Relaxed structures from a DFT study of As on Sn's site in free-standing monolayer 1T-SnS2

They can include metastable forms and reference structures, such as a clean host or a free molecule. Learned potentials proposed many of the starting structures, and made any amorphous part.

A slab (AsS72Sn35, charge +2, net moment 1 μB), relaxed in r2SCAN+rVV10:
108
Lattice="21.931 0 0 -10.9655 18.9928 0 0 0 19" pbc="T T F"
S 12.804 13.616 7.713
S 20.195 1.032 7.783
S 16.458 1.062 7.793
S 14.613 4.226 7.822
S 18.229 4.266 7.755
S 12.802 7.384 7.836
S 10.962 10.528 7.812
S 9.147 13.724 7.796
S 7.284 16.862 7.764
S 10.991 16.971 7.769
S 9.124 1.044 7.911
S 12.784 1.048 7.857
S 7.33 4.238 7.885
S 10.971 4.22 7.851
S 5.464 7.383 7.923
S 9.138 7.388 7.854
S 16.469 7.398 7.879
S 3.627 10.532 7.934
S 7.298 10.549 7.862
S 14.649 10.544 7.868
S 1.797 13.704 7.929
S 5.456 13.701 7.857
S -0.04 16.873 7.928
S 3.623 16.87 7.852
S 1.848 1.109 7.98
S 5.474 1.061 7.961
S 3.63 4.212 8.001
S 1.814 7.35 8.003
S -1.79 7.36 7.973
S -0.006 10.538 7.978
S -3.642 10.559 7.957
S -1.849 13.725 7.973
S -5.491 13.765 7.955
S -3.711 16.897 7.991
S 0.077 4.121 8.063
S -7.398 17.015 8.053
Sn 19.963 3.237 9.141
Sn 12.796 15.611 9.095
As 10.899 18.864 9.087
Sn 10.942 12.616 9.247
Sn 9.075 15.812 9.236
Sn 7.283 18.963 9.222
Sn 9.175 3.175 9.348
Sn 12.797 3.165 9.311
Sn 16.416 3.164 9.264
Sn 10.975 6.334 9.315
Sn 14.619 6.332 9.31
Sn 9.137 9.493 9.312
Sn 12.796 9.481 9.302
Sn -7.28 12.615 9.343
Sn 7.286 12.653 9.304
Sn 5.449 15.814 9.294
Sn 3.64 18.982 9.299
Sn 7.322 0.026 9.431
Sn 10.964 0.002 9.366
Sn 5.569 3.226 9.387
Sn -3.664 6.358 9.365
Sn 7.335 6.36 9.357
Sn -5.476 9.488 9.377
Sn -1.822 9.499 9.443
Sn 1.825 9.493 9.447
Sn 5.48 9.5 9.373
Sn -3.653 12.667 9.435
Sn -0.007 12.662 9.436
Sn 3.638 12.654 9.378
Sn -1.839 15.832 9.439
Sn 1.808 15.823 9.374
Sn 3.685 0.163 9.504
Sn 0.013 6.326 9.498
Sn 3.678 6.342 9.451
Sn -5.491 15.847 9.482
Sn 1.93 3.149 9.58
S 9.169 17.96 10.622
S 18.367 2.086 10.685
S 12.766 11.635 10.748
S 11.004 14.879 10.664
S 5.512 17.944 10.74
S 11.008 2.121 10.811
S 14.665 2.1 10.762
S -1.848 5.159 10.825
S 16.459 5.238 10.768
S 9.171 5.294 10.804
S 12.814 5.275 10.777
S 14.609 8.435 10.798
S 7.343 8.476 10.818
S 10.978 8.459 10.775
S 5.501 11.625 10.821
S 9.156 11.652 10.761
S -7.425 14.79 10.794
S 3.671 14.786 10.816
S 7.325 14.792 10.751
S 1.845 17.948 10.814
S 7.378 2.145 10.856
S 5.548 5.319 10.87
S -3.667 8.418 10.872
S -0.01 8.436 10.932
S 3.674 8.453 10.893
S -5.508 11.604 10.863
S -1.839 11.609 10.908
S 1.835 11.616 10.889
S -3.68 14.778 10.92
S 0.002 14.783 10.885
S -5.554 17.966 10.936
S -1.832 17.953 10.881
S 3.873 2.219 10.971
S 1.836 5.269 10.973
S -9.543 18.851 11.13
S 0.556 1.713 11.287

A slab (AsS72Sn35, charge +2, net moment 1 μB), relaxed in r2SCAN+rVV10:
108
Lattice="21.931 0 0 -10.9655 18.9928 0 0 0 19" pbc="T T F"
S 18.224 4.26 7.749
S 12.8 13.611 7.721
S 20.194 1.023 7.786
S 16.46 1.056 7.8
S 10.975 4.218 7.85
S 14.613 4.222 7.825
S 12.802 7.382 7.842
S 10.963 10.526 7.824
S 9.149 13.721 7.811
S 7.287 16.857 7.777
S 10.988 16.965 7.78
S 9.128 1.042 7.898
S 12.789 1.045 7.856
S 5.474 1.055 7.942
S 7.333 4.236 7.871
S 5.468 7.381 7.91
S 9.142 7.388 7.856
S 16.465 7.393 7.874
S 3.633 10.531 7.92
S 7.304 10.549 7.865
S 14.644 10.54 7.869
S -3.647 10.554 7.94
S 1.803 13.702 7.915
S 5.463 13.7 7.861
S -5.496 13.76 7.945
S -0.035 16.871 7.915
S 3.63 16.868 7.854
S 1.842 1.098 7.972
S 0.075 4.114 8.045
S 3.629 4.205 7.981
S 1.815 7.345 7.979
S -1.794 7.355 7.953
S -0.006 10.535 7.953
S -1.849 13.722 7.952
S -3.711 16.892 7.974
S -7.401 17.008 8.047
Sn 19.962 3.234 9.132
Sn 12.796 15.607 9.103
As 10.899 18.861 9.094
Sn 7.285 18.959 9.232
Sn 9.175 3.171 9.338
Sn 12.798 3.161 9.312
Sn 16.416 3.16 9.268
Sn 10.976 6.329 9.319
Sn 14.619 6.328 9.313
Sn 7.335 6.356 9.348
Sn 9.138 9.489 9.32
Sn 12.796 9.477 9.31
Sn -7.28 12.612 9.344
Sn 7.287 12.649 9.315
Sn 10.943 12.611 9.263
Sn 5.45 15.811 9.302
Sn 9.076 15.808 9.254
Sn 3.641 18.978 9.303
Sn 7.323 0.022 9.413
Sn 5.57 3.221 9.366
Sn 3.678 6.337 9.429
Sn -3.664 6.354 9.355
Sn -5.476 9.485 9.37
Sn -1.822 9.495 9.42
Sn 1.825 9.49 9.423
Sn 5.481 9.496 9.365
Sn -3.652 12.663 9.417
Sn -0.006 12.658 9.413
Sn 3.639 12.651 9.369
Sn -1.838 15.828 9.42
Sn 1.809 15.819 9.365
Sn 0 18.99 9.357
Sn 3.688 0.159 9.491
Sn 0.014 6.322 9.474
Sn -5.489 15.843 9.469
Sn 1.928 3.144 9.564
S 9.172 17.96 10.634
S 18.371 2.087 10.687
S 11.008 14.875 10.678
S 5.512 17.94 10.748
S 7.376 2.14 10.84
S 11.005 2.115 10.806
S 14.664 2.097 10.766
S -1.845 5.159 10.81
S 16.463 5.236 10.767
S 9.168 5.286 10.8
S 12.814 5.27 10.78
S 14.614 8.432 10.8
S 7.338 8.469 10.815
S 10.977 8.452 10.783
S 5.496 11.617 10.819
S 9.154 11.645 10.773
S 12.771 11.631 10.758
S -7.418 14.788 10.793
S 3.666 14.779 10.813
S 7.324 14.788 10.764
S 1.842 17.942 10.81
S 5.545 5.313 10.852
S -3.661 8.416 10.858
S -0.009 8.433 10.908
S 3.669 8.446 10.874
S -5.502 11.601 10.855
S -1.836 11.604 10.886
S 1.832 11.609 10.87
S -3.676 14.773 10.903
S 0 14.777 10.867
S -1.832 17.947 10.865
S -5.549 17.963 10.921
S 3.875 2.216 10.953
S 1.836 5.267 10.952
S -9.533 18.847 11.125
S 0.56 1.71 11.279

A slab (AsS72Sn35, charge +2, net moment 1 μB), relaxed in r2SCAN+rVV10:
108
Lattice="21.931 0 0 -10.9655 18.9928 0 0 0 19" pbc="T T F"
S 5.447 1.063 8.041
S 12.801 1.074 8.04
S 16.485 1.063 8.022
S 0.004 4.185 8.043
S 3.644 4.185 8.039
S 18.291 4.186 8.027
S -1.832 7.359 8.017
S 1.836 7.357 8.02
S 5.493 7.366 8.049
S 16.439 7.369 8.041
S -3.675 10.542 8.005
S 0 10.539 7.984
S 3.676 10.538 8.001
S 7.332 10.55 8.043
S 14.6 10.554 8.046
S -5.509 13.727 8.024
S -1.839 13.725 7.988
S 1.838 13.723 7.981
S 5.511 13.723 8.011
S 9.164 13.745 8.027
S 12.77 13.747 8.034
S -7.338 16.901 8.047
S -3.676 16.903 8.026
S -0.002 16.906 8.004
S 3.674 16.901 8.01
S 7.342 16.9 8.031
S 1.691 0.976 8.086
S 20.247 0.975 8.079
S 9.125 1.074 8.051
S 7.308 4.22 8.069
S 10.961 4.228 8.08
S 14.621 4.221 8.055
S 9.142 7.383 8.082
S 12.786 7.384 8.078
S 10.965 10.554 8.062
S 10.967 17.045 8.081
Sn 0.001 12.662 9.442
As -0.001 0.002 9.506
Sn 3.646 0.001 9.51
Sn 7.306 0 9.51
Sn 10.966 0 9.5
Sn 14.626 0 9.492
Sn 18.285 0 9.494
Sn -1.823 3.158 9.502
Sn 1.824 3.158 9.509
Sn 5.484 3.167 9.528
Sn 9.141 3.168 9.547
Sn 12.789 3.168 9.536
Sn 16.447 3.166 9.509
Sn -3.653 6.327 9.497
Sn 0.001 6.332 9.486
Sn 3.653 6.327 9.506
Sn 7.314 6.333 9.547
Sn 14.617 6.333 9.536
Sn -5.483 9.497 9.498
Sn -1.826 9.501 9.458
Sn 1.828 9.5 9.458
Sn 5.483 9.497 9.499
Sn 9.138 9.493 9.542
Sn 12.792 9.493 9.54
Sn -7.313 12.667 9.505
Sn -3.651 12.66 9.462
Sn 3.653 12.66 9.453
Sn 7.314 12.666 9.496
Sn 10.965 12.661 9.518
Sn -9.143 15.837 9.505
Sn -5.481 15.828 9.493
Sn -1.823 15.825 9.463
Sn 1.825 15.825 9.454
Sn 5.483 15.827 9.474
Sn 9.143 15.836 9.497
Sn 10.965 6.332 9.557
S -0.003 1.947 10.927
S 0.001 8.442 10.939
S -1.82 11.61 10.921
S 1.824 11.611 10.917
S -3.654 14.772 10.945
S 0.004 14.765 10.919
S 3.658 14.773 10.932
S -9.282 18.02 10.929
S 9.275 18.02 10.921
S 3.625 2.094 10.973
S 7.293 2.093 10.992
S 10.969 2.087 10.997
S 14.641 2.091 10.976
S 18.302 2.093 10.958
S -1.806 5.249 10.97
S 1.803 5.25 10.977
S 5.456 5.271 10.991
S 9.129 5.271 11.019
S 12.806 5.269 11.011
S 16.474 5.267 10.977
S -3.634 8.441 10.954
S 3.635 8.444 10.957
S 7.29 8.455 10.999
S 10.966 8.454 11.015
S 14.641 8.452 10.994
S -5.471 11.623 10.958
S 5.473 11.627 10.952
S 9.13 11.634 10.982
S 12.799 11.633 10.984
S -7.324 14.806 10.977
S 7.322 14.808 10.964
S 10.963 14.807 10.963
S -5.519 17.931 10.981
S -1.834 17.919 10.961
S 1.841 17.919 10.951
S 5.518 17.931 10.962

A slab (AsS72Sn35, net moment 1 μB), relaxed in r2SCAN+rVV10:
108
Lattice="21.931 0 0 -10.9655 18.9928 0 0 0 19" pbc="T T F"
S 1.771 1.021 8.048
S 5.463 1.049 8.031
S 9.133 1.049 8.032
S 12.798 1.049 8.031
S 16.469 1.049 8.03
S 20.16 1.022 8.048
S 0 4.216 8.036
S 3.641 4.205 8.03
S 7.305 4.217 8.022
S 10.965 4.217 8.02
S 14.626 4.217 8.021
S 18.291 4.205 8.029
S -1.823 7.384 8.042
S 1.823 7.384 8.042
S 5.475 7.384 8.03
S 9.135 7.387 8.019
S 12.796 7.388 8.019
S 16.456 7.385 8.03
S -3.652 10.554 8.044
S 3.652 10.554 8.044
S 7.308 10.559 8.03
S 10.966 10.558 8.021
S 14.623 10.56 8.031
S -5.482 13.723 8.045
S 5.482 13.722 8.043
S 9.144 13.738 8.03
S 12.788 13.738 8.031
S -7.315 16.885 8.041
S -3.659 16.88 8.045
S 0 16.878 8.046
S 3.659 16.88 8.044
S 7.314 16.885 8.038
S 10.966 16.949 8.05
S 0 10.552 8.05
S -1.828 13.718 8.052
S 1.828 13.717 8.051
Sn 3.629 0.001 9.5
Sn 7.299 0 9.501
Sn 10.966 0 9.501
Sn 14.632 0 9.5
Sn 18.303 0 9.499
Sn -1.813 3.142 9.498
Sn 1.813 3.142 9.498
Sn 5.476 3.162 9.489
Sn 9.136 3.164 9.487
Sn 12.796 3.164 9.486
Sn 16.455 3.161 9.487
Sn -3.649 6.321 9.498
Sn 0 6.323 9.509
Sn 3.649 6.321 9.499
Sn 7.308 6.33 9.486
Sn 10.966 6.331 9.481
Sn 14.623 6.329 9.485
Sn -5.483 9.496 9.499
Sn -1.828 9.494 9.513
Sn 1.828 9.493 9.513
Sn 5.483 9.496 9.499
Sn 9.138 9.499 9.486
Sn 12.793 9.499 9.486
Sn -7.315 12.672 9.501
Sn -3.657 12.663 9.515
Sn 0 12.662 9.518
Sn 3.658 12.663 9.513
Sn 7.316 12.672 9.499
Sn 10.965 12.669 9.488
Sn -9.151 15.849 9.502
Sn -5.489 15.832 9.513
Sn -1.83 15.829 9.515
Sn 1.83 15.829 9.514
Sn 5.489 15.831 9.511
Sn 9.149 15.851 9.5
As -10.964 18.99 9.495
S 0.001 2.044 10.945
S 9.138 5.276 10.949
S 12.794 5.276 10.948
S 10.966 8.442 10.948
S -9.197 17.972 10.947
S 9.197 17.971 10.946
S 3.65 2.108 10.96
S 7.306 2.114 10.957
S 10.966 2.115 10.956
S 14.626 2.113 10.956
S 18.281 2.108 10.959
S -1.822 5.255 10.967
S 1.822 5.255 10.968
S 5.483 5.271 10.956
S 16.448 5.27 10.955
S -3.657 8.433 10.968
S 0 8.434 10.976
S 3.658 8.434 10.968
S 7.314 8.439 10.955
S 14.617 8.439 10.954
S -5.491 11.608 10.969
S -1.83 11.605 10.98
S 1.831 11.605 10.98
S 5.491 11.608 10.968
S 9.142 11.609 10.956
S 12.788 11.609 10.956
S -7.326 14.787 10.971
S -3.661 14.775 10.979
S 0 14.775 10.981
S 3.661 14.775 10.978
S 7.325 14.787 10.969
S 10.965 14.778 10.96
S -5.504 17.944 10.971
S -1.833 17.944 10.97
S 1.833 17.944 10.97
S 5.504 17.943 10.969

A slab (AsS72Sn35, charge +1), relaxed in r2SCAN+rVV10:
108
Lattice="21.931 0 0 -10.9655 18.9928 0 0 0 19" pbc="T T F"
S 5.45 1.051 8.043
S 9.124 1.053 8.049
S 12.795 1.054 8.029
S 16.48 1.052 8.002
S 0.006 4.196 8.038
S 3.64 4.19 8.03
S 7.307 4.217 8.041
S 10.96 4.221 8.038
S 14.619 4.221 8.014
S 18.296 4.195 8.003
S -1.822 7.374 8.034
S 1.828 7.37 8.041
S 5.48 7.376 8.039
S 9.137 7.385 8.04
S 12.789 7.388 8.033
S 16.452 7.384 8.025
S -0.001 10.548 8.037
S 3.658 10.549 8.036
S -3.658 10.556 8.043
S 7.316 10.557 8.033
S 10.966 10.555 8.031
S 14.617 10.564 8.04
S -1.836 13.723 8.05
S 1.83 13.72 8.036
S 5.495 13.725 8.033
S 9.156 13.745 8.018
S 12.782 13.749 8.032
S -0.006 16.884 8.046
S 3.667 16.885 8.031
S 7.334 16.892 8.031
S 1.695 0.973 8.083
S 20.248 0.973 8.064
S -5.495 13.732 8.06
S -7.328 16.895 8.066
S -3.673 16.888 8.065
S 10.972 17.041 8.078
As 0 0 9.494
Sn 3.65 0 9.517
Sn 7.305 0 9.522
Sn 10.966 0 9.508
Sn 14.626 0 9.485
Sn 18.28 0.001 9.477
Sn -1.826 3.162 9.479
Sn 1.825 3.161 9.5
Sn 5.485 3.167 9.5
Sn 9.139 3.165 9.51
Sn 12.793 3.166 9.491
Sn 16.446 3.167 9.462
Sn -3.652 6.326 9.485
Sn 0 6.333 9.508
Sn 3.653 6.326 9.504
Sn 7.311 6.331 9.506
Sn 10.966 6.331 9.506
Sn 14.621 6.332 9.487
Sn -5.483 9.496 9.502
Sn -1.828 9.497 9.504
Sn 1.828 9.497 9.504
Sn 5.483 9.496 9.502
Sn 9.138 9.496 9.501
Sn 12.794 9.496 9.5
Sn -7.313 12.667 9.513
Sn -3.655 12.661 9.52
Sn 0 12.662 9.506
Sn 3.655 12.661 9.501
Sn 7.313 12.667 9.494
Sn 10.966 12.66 9.488
Sn -9.14 15.831 9.51
Sn -5.48 15.826 9.538
Sn -1.827 15.827 9.523
Sn 1.827 15.827 9.503
Sn 5.481 15.826 9.501
Sn 9.141 15.832 9.489
S -0.006 1.951 10.91
S 14.643 2.105 10.943
S 18.297 2.097 10.929
S 16.463 5.261 10.942
S -9.284 18.02 10.925
S 9.272 18.02 10.906
S 3.628 2.101 10.963
S 7.295 2.108 10.976
S 10.972 2.109 10.969
S -1.815 5.241 10.961
S 1.808 5.245 10.975
S 5.468 5.268 10.969
S 9.134 5.274 10.975
S 12.804 5.271 10.961
S -3.65 8.427 10.962
S 0 8.434 10.97
S 3.65 8.434 10.968
S 7.307 8.445 10.969
S 10.966 8.448 10.97
S 14.624 8.438 10.962
S -5.488 11.61 10.978
S -1.825 11.603 10.975
S 1.83 11.606 10.968
S 5.489 11.617 10.964
S 9.139 11.626 10.958
S 12.787 11.622 10.965
S -7.334 14.8 10.993
S -3.657 14.772 10.993
S 0.006 14.771 10.976
S 3.663 14.776 10.966
S 7.329 14.804 10.965
S 10.96 14.799 10.952
S -5.519 17.941 10.999
S -1.832 17.939 10.984
S 1.845 17.94 10.963
S 5.521 17.942 10.957

A slab (AsS72Sn35, charge +2, net moment 1 μB), relaxed in HSE06:
108
Lattice="21.9573 0 0 -10.9787 19.0156 0 0 0 19" pbc="T T F"
S 18.235 4.271 7.749
S 12.81 13.623 7.713
S 20.224 1.028 7.819
S 16.485 1.058 7.813
S 10.986 4.225 7.845
S 14.628 4.228 7.824
S 12.814 7.393 7.836
S 10.972 10.541 7.819
S 9.158 13.75 7.822
S 7.301 16.884 7.799
S 11.005 17.007 7.819
S 9.144 1.045 7.892
S 12.807 1.048 7.857
S 5.494 1.066 7.926
S 7.339 4.245 7.867
S 5.471 7.395 7.909
S 9.149 7.399 7.85
S 16.481 7.405 7.872
S 3.634 10.549 7.921
S -3.652 10.569 7.938
S 7.31 10.568 7.864
S 14.659 10.553 7.863
S 1.804 13.723 7.919
S 5.469 13.723 7.868
S -5.505 13.776 7.941
S -0.035 16.893 7.916
S 3.637 16.892 7.862
S 1.843 1.102 7.989
S 3.629 4.215 7.989
S -1.799 7.367 7.956
S 1.812 7.357 7.983
S -0.007 10.551 7.956
S -1.852 13.741 7.952
S -3.717 16.913 7.971
S -7.42 17.023 8.048
S 0.067 4.117 8.064
Sn 19.971 3.255 9.123
Sn 12.813 15.611 9.087
As 10.909 18.89 9.129
Sn 10.951 12.625 9.247
Sn 7.292 18.986 9.242
Sn 10.978 0.001 9.339
Sn 5.576 3.231 9.349
Sn 9.185 3.178 9.318
Sn 12.809 3.167 9.295
Sn 16.429 3.168 9.257
Sn 10.985 6.339 9.298
Sn 14.632 6.339 9.294
Sn -3.674 6.372 9.342
Sn 7.341 6.367 9.33
Sn 5.484 9.51 9.348
Sn 9.145 9.502 9.3
Sn 12.808 9.49 9.289
Sn -7.287 12.624 9.324
Sn 7.293 12.666 9.303
Sn 5.455 15.833 9.299
Sn 9.084 15.829 9.265
Sn 3.644 19.004 9.295
Sn 7.334 0.025 9.388
Sn 3.704 0.174 9.446
Sn 3.679 6.349 9.416
Sn -5.485 9.499 9.351
Sn -1.826 9.51 9.404
Sn 1.825 9.504 9.409
Sn -3.657 12.681 9.399
Sn -0.008 12.676 9.4
Sn 3.641 12.669 9.357
Sn -1.842 15.85 9.403
Sn 1.809 15.841 9.353
Sn -5.498 15.863 9.449
Sn 0.011 6.334 9.466
Sn 1.934 3.148 9.565
S 9.178 17.98 10.63
S 14.675 2.105 10.739
S 18.387 2.104 10.668
S 16.478 5.249 10.736
S 12.825 5.28 10.745
S 10.988 8.465 10.745
S 12.785 11.646 10.721
S 9.163 11.657 10.741
S 7.326 14.8 10.748
S 11.027 14.886 10.654
S 5.51 17.965 10.732
S 7.385 2.143 10.803
S 11.014 2.121 10.772
S -1.86 5.182 10.784
S 5.551 5.322 10.822
S 9.177 5.296 10.764
S -3.671 8.435 10.828
S 14.628 8.446 10.764
S 3.673 8.461 10.844
S 7.345 8.481 10.781
S -5.509 11.615 10.821
S 1.831 11.626 10.841
S 5.499 11.632 10.79
S -7.423 14.797 10.759
S -0.004 14.798 10.838
S 3.666 14.798 10.788
S -1.839 17.972 10.83
S 1.839 17.966 10.782
S 3.888 2.207 10.923
S 1.839 5.283 10.926
S -0.013 8.449 10.879
S -1.842 11.622 10.855
S -3.684 14.794 10.869
S -5.565 17.991 10.875
S -9.569 18.913 11.118
S 0.579 1.756 11.287

A slab (AsS72Sn35, charge +1), relaxed in HSE06:
108
Lattice="21.9573 0 0 -10.9787 19.0156 0 0 0 19" pbc="T T F"
S 5.452 1.049 8.031
S 9.14 1.048 8.039
S 12.82 1.048 8.043
S 16.505 1.05 8.041
S 3.632 4.197 8.035
S 7.311 4.222 8.02
S 10.98 4.222 8.021
S 14.647 4.221 8.027
S 18.323 4.196 8.043
S 5.475 7.391 8.041
S 9.146 7.397 8.02
S 12.812 7.397 8.022
S 16.481 7.39 8.045
S 7.316 10.578 8.042
S 10.978 10.573 8.023
S 14.641 10.577 8.041
S 9.16 13.771 8.038
S 12.795 13.77 8.034
S 1.678 0.97 8.098
S 20.276 0.971 8.104
S -0.002 4.201 8.072
S -1.823 7.382 8.073
S 1.821 7.383 8.071
S -3.655 10.566 8.069
S 0 10.56 8.08
S 3.655 10.567 8.07
S -5.497 13.746 8.067
S -1.832 13.734 8.078
S 1.833 13.735 8.081
S 5.496 13.747 8.073
S -7.342 16.915 8.066
S -3.673 16.902 8.066
S 0.001 16.897 8.068
S 3.675 16.903 8.073
S 7.34 16.916 8.074
S 10.977 17.076 8.1
As 0.001 -0.002 9.499
Sn 3.653 0 9.496
Sn 7.313 0 9.496
Sn 10.979 0 9.499
Sn 14.644 0 9.504
Sn 18.305 0.001 9.507
Sn -1.826 3.163 9.508
Sn 1.825 3.164 9.502
Sn 5.49 3.17 9.469
Sn 9.149 3.169 9.471
Sn 12.808 3.169 9.475
Sn 16.466 3.17 9.479
Sn -3.656 6.333 9.505
Sn 0 6.34 9.53
Sn 3.656 6.333 9.501
Sn 7.319 6.339 9.471
Sn 10.978 6.339 9.467
Sn 14.638 6.339 9.477
Sn -5.489 9.508 9.501
Sn -1.831 9.508 9.528
Sn 1.83 9.508 9.528
Sn 5.489 9.508 9.501
Sn 9.148 9.508 9.473
Sn 12.809 9.508 9.473
Sn -7.322 12.683 9.499
Sn -3.659 12.677 9.525
Sn 0 12.677 9.533
Sn 3.659 12.677 9.529
Sn 7.321 12.682 9.503
Sn 10.978 12.676 9.472
Sn -5.487 15.846 9.524
Sn -1.829 15.846 9.524
Sn 1.829 15.847 9.528
Sn 5.487 15.846 9.532
Sn -9.152 15.852 9.5
Sn 9.15 15.853 9.504
S 0.002 1.94 10.905
S 3.638 2.099 10.928
S 7.304 2.113 10.926
S 10.977 2.118 10.931
S 14.651 2.113 10.934
S 18.319 2.1 10.939
S 5.482 5.268 10.928
S 9.145 5.28 10.919
S 12.81 5.281 10.922
S 16.474 5.27 10.935
S 7.324 8.448 10.931
S 10.978 8.455 10.92
S 14.633 8.45 10.933
S 9.157 11.633 10.931
S 12.801 11.634 10.929
S 10.979 14.816 10.931
S -9.297 18.045 10.901
S 9.3 18.045 10.905
S -1.817 5.248 10.97
S 1.818 5.246 10.966
S -3.663 8.439 10.961
S 0 8.443 10.979
S 3.662 8.438 10.959
S -5.502 11.626 10.957
S -1.834 11.619 10.978
S 1.832 11.619 10.98
S 5.502 11.624 10.961
S -7.343 14.819 10.962
S -3.668 14.795 10.974
S -0.001 14.794 10.978
S 3.666 14.794 10.98
S 7.344 14.817 10.969
S -5.526 17.967 10.96
S -1.841 17.968 10.956
S 1.839 17.968 10.96
S 5.526 17.966 10.97

A slab (AsS72Sn35, net moment 1 μB), relaxed in HSE06:
108
Lattice="21.9573 0 0 -10.9787 19.0156 0 0 0 19" pbc="T T F"
S 5.467 1.051 8.046
S 9.144 1.052 8.046
S 12.815 1.052 8.048
S 3.643 4.21 8.049
S 7.314 4.223 8.04
S 10.979 4.224 8.039
S 14.644 4.222 8.042
S 5.482 7.393 8.048
S 9.147 7.397 8.039
S 12.811 7.396 8.039
S 16.475 7.392 8.048
S 7.318 10.572 8.049
S 10.978 10.571 8.04
S 14.639 10.571 8.046
S 9.154 13.757 8.05
S 12.801 13.756 8.046
S 1.765 1.019 8.072
S 20.189 1.02 8.075
S 16.49 1.051 8.052
S -0.001 4.219 8.059
S 18.314 4.209 8.052
S -1.825 7.39 8.059
S 1.825 7.391 8.059
S -3.657 10.565 8.055
S 0.001 10.563 8.061
S 3.657 10.566 8.059
S -5.491 13.739 8.055
S -1.83 13.734 8.059
S 1.832 13.734 8.062
S 5.491 13.74 8.06
S -7.327 16.907 8.055
S -3.665 16.901 8.054
S 0.001 16.9 8.056
S 3.666 16.901 8.06
S 7.325 16.907 8.061
S 10.978 16.979 8.074
Sn 3.632 0 9.501
Sn 7.308 0 9.497
Sn 10.979 0 9.498
Sn 14.65 0 9.503
Sn 18.326 0 9.508
Sn -1.814 3.145 9.507
Sn 1.814 3.145 9.504
Sn 5.482 3.165 9.489
Sn 9.146 3.168 9.488
Sn 12.811 3.168 9.49
Sn 16.476 3.165 9.494
Sn -3.653 6.328 9.502
Sn 0 6.33 9.514
Sn 3.653 6.329 9.501
Sn 7.316 6.337 9.489
Sn 10.979 6.339 9.486
Sn 14.641 6.337 9.489
Sn -5.489 9.508 9.498
Sn -1.83 9.505 9.51
Sn 1.83 9.505 9.511
Sn 5.489 9.508 9.501
Sn 9.149 9.511 9.489
Sn 12.808 9.511 9.488
Sn -7.325 12.687 9.497
Sn -3.662 12.679 9.507
Sn 0 12.677 9.511
Sn 3.662 12.678 9.512
Sn 7.325 12.687 9.502
Sn 10.978 12.686 9.49
Sn -1.832 15.848 9.507
Sn 1.832 15.848 9.51
Sn -9.162 15.87 9.503
Sn -5.496 15.851 9.508
Sn 5.496 15.85 9.515
Sn 9.16 15.871 9.507
As -10.977 19.013 9.5
S 0.002 2.044 10.937
S 3.655 2.109 10.946
S 7.314 2.114 10.94
S 10.978 2.116 10.941
S 14.642 2.115 10.945
S 5.489 5.277 10.942
S 9.148 5.282 10.937
S 12.809 5.282 10.937
S 16.468 5.278 10.944
S 7.322 8.45 10.942
S 10.979 8.453 10.937
S 14.636 8.451 10.941
S -5.496 11.624 10.949
S 9.153 11.624 10.943
S 12.805 11.625 10.94
S 10.98 14.797 10.947
S -9.21 17.995 10.933
S -1.836 17.964 10.949
S 9.211 17.994 10.938
S 18.304 2.11 10.952
S -1.824 5.264 10.957
S 1.825 5.263 10.956
S -3.661 8.446 10.952
S 0 8.447 10.96
S 3.661 8.445 10.953
S -1.832 11.621 10.958
S 1.831 11.62 10.96
S 5.496 11.622 10.953
S -7.332 14.804 10.952
S -3.664 14.793 10.956
S -0.001 14.792 10.958
S 3.663 14.792 10.961
S 7.333 14.803 10.958
S -5.508 17.964 10.952
S 1.834 17.964 10.952
S 5.508 17.964 10.959
